Relaxed structures: CdTe/Zn0.1875Cd0.4375Mg0.375Te on CdTe(001)

Each layer is strained to the substrate's lattice, and an alloy is one quasirandom cell.

Bulk Zn0.1875Cd0.4375Mg0.375Te, strained in its (001) plane (7 Cd, 6 Mg, 16 Te and 3 Zn atoms), relaxed in r2SCAN+rVV10:
32
Lattice="9.232 0 0 0 9.232 0 0 0 12.5283" pbc="T T T"
Zn 0.009 0.015 0.793
Cd 4.606 0.002 0.808
Cd 4.611 4.624 0.805
Zn 9.231 4.639 0.796
Te 2.198 0 2.314
Te 2.188 4.618 2.324
Te 7.037 4.631 2.306
Te 7.031 9.205 2.282
Mg 2.25 2.301 3.888
Cd 6.989 2.285 3.908
Mg 2.249 6.929 3.896
Mg 6.974 6.929 3.897
Te 4.589 2.33 5.423
Te 4.612 6.894 5.395
Te 9.228 7.001 5.548
Te 0.035 2.214 5.586
Mg 0.003 4.616 7.032
Mg 4.611 4.618 7.029
Zn 0.016 9.211 7.048
Cd 4.608 9.222 7.033
Te 7.036 0 8.536
Te 2.298 4.646 8.603
Te 6.932 4.62 8.581
Te 2.199 9.2 8.573
Cd 2.236 2.3 10.188
Cd 6.992 2.298 10.195
Mg 2.251 6.925 10.207
Cd 6.994 6.94 10.204
Te 4.613 2.305 11.72
Te 4.596 6.935 11.704
Te -0.001 2.324 11.925
Te 0.025 6.936 11.907

A superlattice of the two layers (34 Cd, 9 Mg, 48 Te and 5 Zn atoms), relaxed in r2SCAN:
96
Lattice="9.232 0 0 0 9.232 0 0 0 38.3765" pbc="T T T"
Cd 4.612 4.622 0.792
Cd 4.611 9.227 0.792
Cd 9.231 4.624 0.86
Cd 9.23 9.224 0.854
Te 2.324 4.618 2.464
Te 6.902 4.615 2.457
Te 2.322 9.226 2.463
Te 6.903 9.229 2.455
Cd 2.311 2.306 4.096
Cd 6.912 2.305 4.093
Cd 2.312 6.922 4.103
Cd 6.912 6.922 4.096
Te 4.613 2.306 5.738
Te 9.227 2.305 5.723
Te 4.614 6.922 5.742
Te 9.226 6.921 5.727
Cd 4.612 4.613 7.375
Cd 9.227 4.612 7.367
Cd 4.612 9.231 7.374
Cd 9.227 9.23 7.366
Te 2.303 4.613 9.007
Te 6.92 4.613 9.008
Te 2.303 9.23 9.005
Te 6.92 9.229 9.006
Cd 2.31 2.305 10.645
Cd 6.912 2.304 10.646
Cd 2.31 6.922 10.645
Cd 6.912 6.922 10.645
Te 4.611 2.304 12.297
Te 9.227 2.304 12.267
Te 4.611 6.923 12.297
Te 9.227 6.924 12.268
Cd 4.613 4.613 13.941
Cd 9.227 4.613 13.896
Cd 4.612 9.23 13.946
Cd 9.227 9.23 13.903
Te 2.283 0.001 15.562
Te 6.941 -0.001 15.564
Te 2.282 4.612 15.552
Te 6.943 4.613 15.556
Cd 2.247 2.311 17.2
Cd 6.981 2.31 17.202
Cd 2.247 6.918 17.191
Cd 6.981 6.919 17.198
Te 4.613 2.32 18.747
Te 4.611 6.912 18.741
Te -0.001 2.323 18.93
Te 0.002 6.931 18.922
Zn 0.012 0.017 20.335
Cd 4.612 0 20.342
Zn 0.004 4.635 20.348
Cd 4.611 4.618 20.382
Te 7.036 9.207 21.829
Te 2.183 4.616 21.889
Te 7.048 4.642 21.869
Te 2.202 9.229 21.853
Mg 2.253 2.289 23.437
Mg 2.252 6.939 23.445
Cd 6.996 2.289 23.459
Mg 6.983 6.944 23.456
Te 4.615 6.892 24.938
Te 4.588 2.337 24.971
Te 0.045 2.22 25.136
Te 0.005 6.998 25.096
Mg 0.009 4.619 26.586
Mg 4.61 4.623 26.578
Zn 0.019 9.212 26.59
Cd 4.611 9.223 26.574
Te 6.934 4.617 28.122
Te 2.201 9.198 28.116
Te 7.041 9.229 28.079
Te 2.301 4.648 28.151
Cd 2.237 2.296 29.735
Cd 7 2.294 29.741
Mg 2.249 6.928 29.746
Cd 7.002 6.937 29.749
Te 4.593 6.942 31.235
Te 4.617 2.294 31.265
Te 0.004 2.319 31.483
Te 0.035 6.934 31.456
Zn 0.016 0.008 32.886
Zn 0.008 4.638 32.886
Cd 4.61 4.626 32.856
Cd 4.609 9.226 32.891
Te 2.203 -0.001 34.415
Te 2.21 4.622 34.399
Te 7.024 4.649 34.368
Te 7.035 9.2 34.377
Mg 2.274 2.315 35.967
Cd 6.966 2.309 35.97
Mg 2.271 6.921 35.982
Mg 6.959 6.922 35.987
Te 4.592 2.308 37.522
Te 4.614 6.926 37.501
Te 0.034 2.313 37.612
Te 9.231 6.92 37.586
